Relaxed point defects in Co3Ni2 (R-3m)

Each is one defect in a periodic cell, named by the atoms that it adds and removes. Nearby atoms may have rearranged, and its site needn't be the most stable one. Unless it was free, the lattice is the bulk crystal's, which may come from another functional.

One Co vacancy (Co47Ni32, net moment 109.3 μB), relaxed in r2SCAN:
79
Lattice="9.8613 0 0 -4.9306 8.5401 0 24.6532 -14.2335 10.1184" pbc="T T T"
Co 2.465 0.002 0.005
Co 7.397 0.002 0.005
Co 9.861 0 0.002
Co 1.234 2.133 0.005
Co 8.627 2.133 0.005
Co 0 4.284 0.017
Co -1.221 6.398 0.017
Co 1.221 6.398 0.017
Co 3.7 6.405 0.005
Co 6.161 6.405 0.005
Co 9.861 -2.851 2.027
Co 7.366 -2.845 2.025
Co 12.357 -2.845 2.025
Co 6.149 -0.738 2.025
Co 8.631 -0.71 2.03
Co 11.091 -0.71 2.03
Co 13.573 -0.738 2.025
Co 2.469 1.426 2.027
Co 4.931 1.428 2.021
Co 7.392 1.426 2.027
Co 9.861 1.42 2.03
Co 3.702 3.556 2.021
Co 6.159 3.556 2.021
Co 8.645 3.584 2.025
Co 11.078 3.584 2.025
Ni 14.792 -5.68 4.041
Ni 8.625 -3.557 4.041
Ni 11.097 -3.557 4.041
Ni 13.571 -3.551 4.013
Ni 16.013 -3.551 4.013
Ni 12.338 -1.43 4.041
Ni 14.792 -1.437 4.013
Ni 17.246 -1.43 4.041
Ni 6.163 0.708 4.041
Ni 13.56 0.708 4.041
Ni 4.931 2.847 4.045
Ni 7.399 2.849 4.041
Ni 12.324 2.849 4.041
Ni 9.861 -1.422 4.054
Ni 8.63 0.711 4.054
Ni 11.093 0.711 4.054
Ni 17.258 -8.541 6.076
Ni 22.187 -8.541 6.076
Ni 24.653 -8.54 6.08
Ni 16.024 -6.404 6.076
Ni 18.488 -6.406 6.073
Ni 20.957 -6.406 6.073
Ni 23.421 -6.404 6.076
Ni 12.331 -4.268 6.064
Ni 14.792 -4.268 6.066
Ni 17.253 -4.268 6.064
Ni 19.723 -4.268 6.073
Ni 13.561 -2.136 6.066
Ni 16.023 -2.136 6.066
Ni 18.489 -2.135 6.076
Ni 20.956 -2.135 6.076
Ni 14.792 -0.005 6.064
Co 22.188 -11.386 8.097
Co 24.653 -11.378 8.109
Co 27.119 -11.386 8.097
Co 20.956 -9.252 8.097
Co 23.419 -9.253 8.094
Co 25.888 -9.253 8.094
Co 28.351 -9.252 8.097
Co 19.723 -7.12 8.092
Co 22.196 -7.121 8.109
Co 24.653 -7.115 8.094
Co 27.111 -7.121 8.109
Co 18.487 -4.98 8.092
Co 20.958 -4.98 8.092
Co 23.421 -4.982 8.097
Co 25.886 -4.982 8.097
Co 14.792 -2.847 8.088
Co 28.352 -12.098 10.116
Co 30.816 -12.098 10.116
Co 22.192 -9.961 10.114
Co 27.114 -9.961 10.114
Co 29.584 -9.964 10.116
Co 24.653 -5.698 10.114
